Relaxed structures from a DFT study of the MnP-type PtSi(010) / 7.5 Cl atoms per nm² / MnP-type PtSi(010) junction

They can include metastable forms and reference structures, such as a clean host or a free molecule. Learned potentials proposed many of the starting structures, and made any amorphous part.

One of the parted halves (Cl3Pt28Si28), relaxed in r2SCAN with the first 24 atoms held:
59
Lattice="8.1829 0 0 0.4734 8.1692 0 0 0 41" pbc="T T F"
Pt 4.227 0.795 29.502
Si 1.817 0.956 29.502
Si 6.621 1.628 29.502
Pt 2.787 3.297 29.502
Pt 0.373 4.879 29.502
Si 6.145 5.04 29.502
Si 2.766 5.713 29.502
Pt 7.115 7.382 29.502
Pt 0.189 0.739 31.307
Si 4.538 2.407 31.307
Si 1.16 3.08 31.307
Pt 6.932 3.241 31.307
Pt 4.517 4.823 31.307
Si 0.683 6.492 31.307
Si 5.488 7.165 31.307
Pt 3.077 7.326 31.307
Pt 4.227 0.795 33.112
Si 1.817 0.956 33.112
Si 6.621 1.628 33.112
Pt 2.787 3.297 33.112
Pt 0.373 4.879 33.112
Si 6.145 5.04 33.112
Si 2.766 5.713 33.112
Pt 7.115 7.382 33.112
Cl 7.395 1.663 20.395
Cl 5.795 4.521 20.351
Cl 3.056 6.373 20.444
Si 6.636 1.423 22.309
Si 6.306 5.008 22.28
Si 2.747 5.595 22.335
Si 1.981 0.977 22.371
Pt 4.388 0.732 22.602
Pt 2.849 3.157 22.584
Pt 0.538 4.803 22.603
Pt 7.184 7.179 22.579
Pt 6.874 3.211 23.975
Pt 4.548 4.882 23.991
Pt 0.178 0.771 24.074
Si 4.548 2.455 24.141
Si 1.12 3.041 24.133
Si 0.718 6.531 24.134
Si 5.46 7.153 24.129
Pt 3.048 7.319 24.112
Pt 4.224 0.81 25.945
Si 1.806 0.973 25.887
Si 6.61 1.643 25.861
Pt 2.795 3.31 25.932
Pt 0.359 4.868 25.907
Si 6.133 5.054 25.859
Si 2.749 5.707 25.896
Pt 7.111 7.391 25.937
Pt 0.187 0.759 27.708
Si 4.536 2.427 27.716
Si 1.139 3.092 27.713
Pt 6.905 3.246 27.689
Pt 4.517 4.852 27.697
Si 0.669 6.498 27.701
Si 5.475 7.17 27.716
Pt 3.051 7.325 27.692

One of the parted halves (Cl2Pt27Si28), relaxed in r2SCAN with the first 24 atoms held:
57
Lattice="8.1829 0 0 0.4734 8.1692 0 0 0 41" pbc="T T F"
Pt 1.628 0.217 6.5
Pt 7.396 1.799 6.5
Si 4.985 1.96 6.5
Si 1.607 2.633 6.5
Pt 5.956 4.301 6.5
Pt 3.541 5.884 6.5
Si 1.13 6.044 6.5
Si 5.935 6.717 6.5
Si 0 0 8.305
Pt 5.772 0.16 8.305
Pt 3.357 1.743 8.305
Si 7.706 3.412 8.305
Si 4.328 4.084 8.305
Pt 1.917 4.245 8.305
Pt 7.685 5.827 8.305
Si 3.852 7.496 8.305
Pt 1.628 0.217 10.11
Pt 7.396 1.799 10.11
Si 4.985 1.96 10.11
Si 1.607 2.633 10.11
Pt 5.956 4.301 10.11
Pt 3.541 5.884 10.11
Si 1.13 6.044 10.11
Si 5.935 6.717 10.11
Pt 5.744 0.159 11.889
Pt 3.351 1.747 11.921
Si 7.717 3.442 11.881
Si 4.301 4.078 11.89
Pt 1.913 4.273 11.945
Pt 7.67 5.852 11.906
Si 8.638 8.161 11.88
Si 3.831 7.471 11.958
Pt 1.591 0.189 13.625
Pt 7.412 1.823 13.612
Pt 5.937 4.271 13.638
Si 4.976 1.947 13.736
Si 1.634 2.625 13.748
Si 1.143 6.044 13.728
Si 5.92 6.692 13.69
Pt 3.554 5.882 13.867
Pt 5.787 0.16 15.398
Pt 3.364 1.701 15.511
Si 7.755 3.414 15.456
Si 4.26 4.074 15.525
Pt 7.698 5.841 15.522
Si 8.623 8.125 15.475
Pt 1.916 4.254 15.655
Si 3.926 7.354 15.772
Pt 1.681 0.032 17.001
Pt 7.51 1.711 17.031
Pt 6.012 4.109 16.975
Si 5.707 6.429 17.048
Si 5.131 1.926 17.231
Si 1.543 2.459 17.22
Si 1.363 6.01 17.216
Cl 5.73 7.083 19.01
Cl 0.869 5.467 19.153

One of the parted halves (Cl3Pt29Si28), relaxed in r2SCAN with the first 24 atoms held:
60
Lattice="8.1829 0 0 0.4734 8.1692 0 0 0 41" pbc="T T F"
Pt 4.227 0.795 29.502
Si 1.817 0.956 29.502
Si 6.621 1.628 29.502
Pt 2.787 3.297 29.502
Pt 0.373 4.879 29.502
Si 6.145 5.04 29.502
Si 2.766 5.713 29.502
Pt 7.115 7.382 29.502
Pt 0.189 0.739 31.307
Si 4.538 2.407 31.307
Si 1.16 3.08 31.307
Pt 6.932 3.241 31.307
Pt 4.517 4.823 31.307
Si 0.683 6.492 31.307
Si 5.488 7.165 31.307
Pt 3.077 7.326 31.307
Pt 4.227 0.795 33.112
Si 1.817 0.956 33.112
Si 6.621 1.628 33.112
Pt 2.787 3.297 33.112
Pt 0.373 4.879 33.112
Si 6.145 5.04 33.112
Si 2.766 5.713 33.112
Pt 7.115 7.382 33.112
Cl 6.891 5.616 19.189
Cl 3.301 6.044 20.283
Cl 1.233 0.788 20.368
Si 6.689 5.285 21.21
Pt 5.576 3.401 21.885
Si 2.718 5.561 22.201
Si 1.952 1.05 22.29
Si 6.73 1.461 22.271
Pt 2.879 3.211 22.549
Pt 0.48 4.806 22.546
Pt 7.15 7.214 22.453
Pt 4.405 0.842 22.594
Pt 2.975 7.348 23.854
Pt 0.181 0.799 23.993
Si 5.431 7.12 24.017
Si 1.129 3.059 24.137
Si 0.65 6.539 24.09
Si 4.608 2.548 24.203
Pt 4.418 4.967 24.178
Pt 6.937 3.284 24.423
Si 2.781 5.743 25.827
Pt 4.202 0.767 25.881
Si 1.795 0.951 25.864
Pt 2.77 3.272 25.946
Pt 0.423 4.959 25.945
Si 6.129 5.082 25.866
Pt 7.094 7.387 25.869
Si 6.593 1.587 25.955
Pt 0.171 0.753 27.695
Si 4.504 2.407 27.694
Si 1.145 3.086 27.72
Pt 6.909 3.244 27.721
Pt 4.522 4.838 27.716
Si 0.692 6.515 27.725
Si 5.476 7.175 27.694
Pt 3.062 7.327 27.667

One of the parted halves (Cl2Pt28Si28), relaxed in r2SCAN with the first 24 atoms held:
58
Lattice="8.1829 0 0 0.4734 8.1692 0 0 0 41" pbc="T T F"
Pt 1.628 0.217 6.5
Pt 7.396 1.799 6.5
Si 4.985 1.96 6.5
Si 1.607 2.633 6.5
Pt 5.956 4.301 6.5
Pt 3.541 5.884 6.5
Si 1.13 6.044 6.5
Si 5.935 6.717 6.5
Si 0 0 8.305
Pt 5.772 0.16 8.305
Pt 3.357 1.743 8.305
Si 7.706 3.412 8.305
Si 4.328 4.084 8.305
Pt 1.917 4.245 8.305
Pt 7.685 5.827 8.305
Si 3.852 7.496 8.305
Pt 1.628 0.217 10.11
Pt 7.396 1.799 10.11
Si 4.985 1.96 10.11
Si 1.607 2.633 10.11
Pt 5.956 4.301 10.11
Pt 3.541 5.884 10.11
Si 1.13 6.044 10.11
Si 5.935 6.717 10.11
Si 8.168 0.017 11.883
Pt 5.753 0.153 11.876
Pt 3.356 1.742 11.939
Si 7.714 3.419 11.899
Si 4.284 4.055 11.854
Pt 1.913 4.281 11.943
Pt 7.677 5.852 11.894
Si 3.836 7.473 11.973
Pt 1.617 0.213 13.622
Pt 5.88 4.244 13.571
Si 1.214 6.059 13.649
Pt 7.406 1.808 13.67
Si 1.635 2.631 13.745
Si 5.897 6.736 13.726
Si 4.932 1.952 13.8
Pt 3.58 5.919 13.928
Pt 7.665 5.767 15.156
Pt 5.654 0.255 15.412
Si 8.51 8.103 15.384
Si 7.762 3.4 15.464
Si 4.308 4.128 15.517
Pt 1.904 4.242 15.638
Pt 3.363 1.831 15.751
Si 3.956 7.382 15.91
Pt 1.577 0.077 16.958
Pt 6.052 4.145 17.003
Pt 7.512 1.739 17.108
Si 1.327 5.997 17.125
Si 1.531 2.556 17.349
Si 5.147 1.988 17.419
Si 5.542 6.357 17.398
Pt 7.646 7.243 17.647
Cl 1.91 3.283 19.245
Cl 4.626 1.323 19.307

One of the parted halves (Cl3Pt28Si28), relaxed in r2SCAN with the first 24 atoms held:
59
Lattice="8.1829 0 0 0.4734 8.1692 0 0 0 41" pbc="T T F"
Pt 4.227 0.795 29.502
Si 1.817 0.956 29.502
Si 6.621 1.628 29.502
Pt 2.787 3.297 29.502
Pt 0.373 4.879 29.502
Si 6.145 5.04 29.502
Si 2.766 5.713 29.502
Pt 7.115 7.382 29.502
Pt 0.189 0.739 31.307
Si 4.538 2.407 31.307
Si 1.16 3.08 31.307
Pt 6.932 3.241 31.307
Pt 4.517 4.823 31.307
Si 0.683 6.492 31.307
Si 5.488 7.165 31.307
Pt 3.077 7.326 31.307
Pt 4.227 0.795 33.112
Si 1.817 0.956 33.112
Si 6.621 1.628 33.112
Pt 2.787 3.297 33.112
Pt 0.373 4.879 33.112
Si 6.145 5.04 33.112
Si 2.766 5.713 33.112
Pt 7.115 7.382 33.112
Cl 5.795 4.52 20.35
Cl 7.399 1.669 20.399
Cl 3.058 6.377 20.445
Si 6.637 1.425 22.31
Si 6.308 5.009 22.278
Si 2.749 5.597 22.335
Si 1.983 0.979 22.371
Pt 4.39 0.734 22.601
Pt 2.851 3.159 22.584
Pt 0.54 4.805 22.601
Pt 7.185 7.181 22.579
Pt 6.876 3.213 23.976
Pt 4.549 4.883 23.992
Pt 0.179 0.773 24.074
Si 4.55 2.456 24.141
Si 1.121 3.042 24.132
Si 0.719 6.532 24.134
Si 5.461 7.154 24.129
Pt 3.049 7.32 24.112
Pt 4.225 0.811 25.944
Si 1.807 0.974 25.888
Si 6.611 1.644 25.861
Pt 2.796 3.311 25.933
Pt 0.359 4.868 25.906
Si 6.134 5.055 25.859
Si 2.749 5.708 25.895
Pt 7.112 7.392 25.937
Pt 0.188 0.759 27.708
Si 4.536 2.427 27.716
Si 1.139 3.092 27.713
Pt 6.906 3.246 27.689
Pt 4.517 4.852 27.698
Si 0.669 6.498 27.701
Si 5.475 7.17 27.716
Pt 3.051 7.326 27.692

One of the parted halves (Cl3Pt28Si28), relaxed in r2SCAN with the first 24 atoms held:
59
Lattice="8.1829 0 0 0.4734 8.1692 0 0 0 41" pbc="T T F"
Pt 1.628 0.217 6.5
Pt 7.396 1.799 6.5
Si 4.985 1.96 6.5
Si 1.607 2.633 6.5
Pt 5.956 4.301 6.5
Pt 3.541 5.884 6.5
Si 1.13 6.044 6.5
Si 5.935 6.717 6.5
Si 0 0 8.305
Pt 5.772 0.16 8.305
Pt 3.357 1.743 8.305
Si 7.706 3.412 8.305
Si 4.328 4.084 8.305
Pt 1.917 4.245 8.305
Pt 7.685 5.827 8.305
Si 3.852 7.496 8.305
Pt 1.628 0.217 10.11
Pt 7.396 1.799 10.11
Si 4.985 1.96 10.11
Si 1.607 2.633 10.11
Pt 5.956 4.301 10.11
Pt 3.541 5.884 10.11
Si 1.13 6.044 10.11
Si 5.935 6.717 10.11
Si 8.166 0.015 11.88
Pt 5.748 0.152 11.875
Pt 3.357 1.745 11.946
Si 7.711 3.434 11.886
Si 4.305 4.059 11.875
Pt 1.928 4.279 11.937
Pt 7.674 5.851 11.895
Si 3.842 7.473 11.974
Pt 1.615 0.211 13.617
Pt 7.404 1.81 13.627
Pt 5.878 4.237 13.636
Si 1.239 6.056 13.618
Si 1.636 2.631 13.738
Si 5.893 6.745 13.744
Si 4.916 1.959 13.809
Pt 3.59 5.918 13.936
Pt 7.699 5.779 15.111
Pt 5.623 0.287 15.398
Si 7.754 3.398 15.426
Si 8.485 8.11 15.351
Si 4.293 4.142 15.572
Pt 1.891 4.236 15.634
Pt 3.349 1.839 15.791
Si 3.968 7.363 15.952
Pt 1.534 0.061 16.925
Pt 6.071 4.19 17.018
Pt 7.479 1.73 17.056
Si 1.232 6.011 17.075
Si 1.495 2.536 17.342
Si 5.144 2.051 17.409
Pt 7.485 7.207 17.603
Si 5.332 6.305 17.65
Cl 1.807 3.256 19.246
Cl 4.69 1.574 19.356
Cl 4.323 6.317 19.462

One of the parted halves (Cl2Pt28Si28), relaxed in r2SCAN with the first 24 atoms held:
58
Lattice="8.1829 0 0 0.4734 8.1692 0 0 0 41" pbc="T T F"
Pt 4.227 0.795 29.502
Si 1.817 0.956 29.502
Si 6.621 1.628 29.502
Pt 2.787 3.297 29.502
Pt 0.373 4.879 29.502
Si 6.145 5.04 29.502
Si 2.766 5.713 29.502
Pt 7.115 7.382 29.502
Pt 0.189 0.739 31.307
Si 4.538 2.407 31.307
Si 1.16 3.08 31.307
Pt 6.932 3.241 31.307
Pt 4.517 4.823 31.307
Si 0.683 6.492 31.307
Si 5.488 7.165 31.307
Pt 3.077 7.326 31.307
Pt 4.227 0.795 33.112
Si 1.817 0.956 33.112
Si 6.621 1.628 33.112
Pt 2.787 3.297 33.112
Pt 0.373 4.879 33.112
Si 6.145 5.04 33.112
Si 2.766 5.713 33.112
Pt 7.115 7.382 33.112
Cl 7.143 2.11 20.428
Cl 3.283 6.195 20.428
Si 1.962 0.954 22.283
Si 6.596 1.48 22.325
Si 6.289 5.039 22.284
Si 2.74 5.564 22.326
Pt 2.861 3.144 22.533
Pt 7.188 7.229 22.534
Pt 4.36 0.736 22.602
Pt 0.504 4.821 22.603
Pt 0.204 0.789 24.041
Pt 4.532 4.873 24.041
Si 4.545 2.457 24.133
Si 1.139 3.055 24.098
Pt 6.887 3.218 24.085
Si 0.689 6.542 24.133
Si 5.467 7.14 24.099
Pt 3.032 7.302 24.084
Pt 4.224 0.797 25.933
Si 1.807 0.971 25.867
Si 6.608 1.626 25.89
Pt 2.79 3.306 25.922
Pt 0.37 4.882 25.933
Si 6.135 5.056 25.867
Si 2.754 5.711 25.889
Pt 7.118 7.391 25.923
Pt 0.188 0.761 27.698
Si 4.531 2.42 27.708
Si 1.145 3.088 27.711
Pt 6.906 3.243 27.696
Pt 4.516 4.846 27.698
Si 0.676 6.504 27.708
Si 5.473 7.172 27.712
Pt 3.051 7.327 27.696

One of the parted halves (Cl3Pt28Si29), relaxed in r2SCAN with the first 24 atoms held:
60
Lattice="8.1829 0 0 0.4734 8.1692 0 0 0 41" pbc="T T F"
Pt 1.628 0.217 6.5
Pt 7.396 1.799 6.5
Si 4.985 1.96 6.5
Si 1.607 2.633 6.5
Pt 5.956 4.301 6.5
Pt 3.541 5.884 6.5
Si 1.13 6.044 6.5
Si 5.935 6.717 6.5
Si 0 0 8.305
Pt 5.772 0.16 8.305
Pt 3.357 1.743 8.305
Si 7.706 3.412 8.305
Si 4.328 4.084 8.305
Pt 1.917 4.245 8.305
Pt 7.685 5.827 8.305
Si 3.852 7.496 8.305
Pt 1.628 0.217 10.11
Pt 7.396 1.799 10.11
Si 4.985 1.96 10.11
Si 1.607 2.633 10.11
Pt 5.956 4.301 10.11
Pt 3.541 5.884 10.11
Si 1.13 6.044 10.11
Si 5.935 6.717 10.11
Si 0.004 0.012 11.913
Pt 5.76 0.173 11.876
Pt 3.349 1.749 11.93
Si 7.721 3.431 11.893
Si 4.298 4.076 11.892
Pt 1.906 4.265 11.936
Pt 7.673 5.853 11.904
Si 3.833 7.495 11.93
Pt 5.923 4.28 13.64
Pt 1.613 0.202 13.709
Pt 7.435 1.84 13.657
Si 4.986 1.963 13.737
Si 1.149 6.046 13.695
Si 5.918 6.716 13.674
Si 1.627 2.648 13.772
Pt 3.543 5.881 13.787
Pt 5.791 0.202 15.367
Pt 7.662 5.841 15.412
Pt 3.375 1.765 15.546
Si 7.737 3.423 15.501
Si 4.245 4.134 15.532
Si 8.633 8.118 15.545
Pt 1.89 4.26 15.694
Si 3.892 7.41 15.651
Pt 5.992 4.153 17.012
Si 5.601 6.463 17.013
Pt 7.584 1.717 17.102
Pt 1.762 0.035 17.166
Si 5.164 1.96 17.24
Si 1.252 6.064 17.166
Si 1.643 2.485 17.384
Pt 5.434 0.051 18.496
Cl 8.49 5.725 19.003
Si 3.714 8.024 18.957
Cl 2.427 3.118 19.219
Cl 3.129 7.66 20.886

One of the parted halves (Cl2Pt28Si27), relaxed in r2SCAN with the first 24 atoms held:
57
Lattice="8.1829 0 0 0.4734 8.1692 0 0 0 41" pbc="T T F"
Pt 4.227 0.795 29.502
Si 1.817 0.956 29.502
Si 6.621 1.628 29.502
Pt 2.787 3.297 29.502
Pt 0.373 4.879 29.502
Si 6.145 5.04 29.502
Si 2.766 5.713 29.502
Pt 7.115 7.382 29.502
Pt 0.189 0.739 31.307
Si 4.538 2.407 31.307
Si 1.16 3.08 31.307
Pt 6.932 3.241 31.307
Pt 4.517 4.823 31.307
Si 0.683 6.492 31.307
Si 5.488 7.165 31.307
Pt 3.077 7.326 31.307
Pt 4.227 0.795 33.112
Si 1.817 0.956 33.112
Si 6.621 1.628 33.112
Pt 2.787 3.297 33.112
Pt 0.373 4.879 33.112
Si 6.145 5.04 33.112
Si 2.766 5.713 33.112
Pt 7.115 7.382 33.112
Cl 3.409 6.058 20.405
Cl 0.613 0.528 20.859
Si 2.763 5.525 22.305
Si 6.372 5.085 22.367
Pt 4.357 0.672 22.488
Si 1.917 0.94 22.456
Pt 7.155 7.276 22.529
Pt 2.871 3.102 22.606
Pt 0.542 4.782 22.598
Si 4.712 2.376 23.951
Pt 4.554 4.9 24.012
Pt 2.977 7.271 24.015
Si 1.08 3.009 24.092
Si 0.649 6.527 24.13
Si 5.466 7.214 24.085
Pt 6.88 3.319 24.183
Pt 0.172 0.773 24.327
Pt 4.249 0.791 25.88
Si 1.868 0.961 25.944
Si 6.591 1.643 25.875
Pt 2.79 3.272 25.879
Si 6.144 5.04 25.873
Si 2.775 5.698 25.872
Pt 0.403 4.909 25.971
Pt 7.093 7.37 25.974
Pt 0.189 0.766 27.71
Si 4.528 2.414 27.69
Si 1.168 3.098 27.69
Pt 6.918 3.241 27.701
Pt 4.512 4.828 27.679
Si 0.694 6.512 27.723
Si 5.465 7.161 27.723
Pt 3.07 7.338 27.692
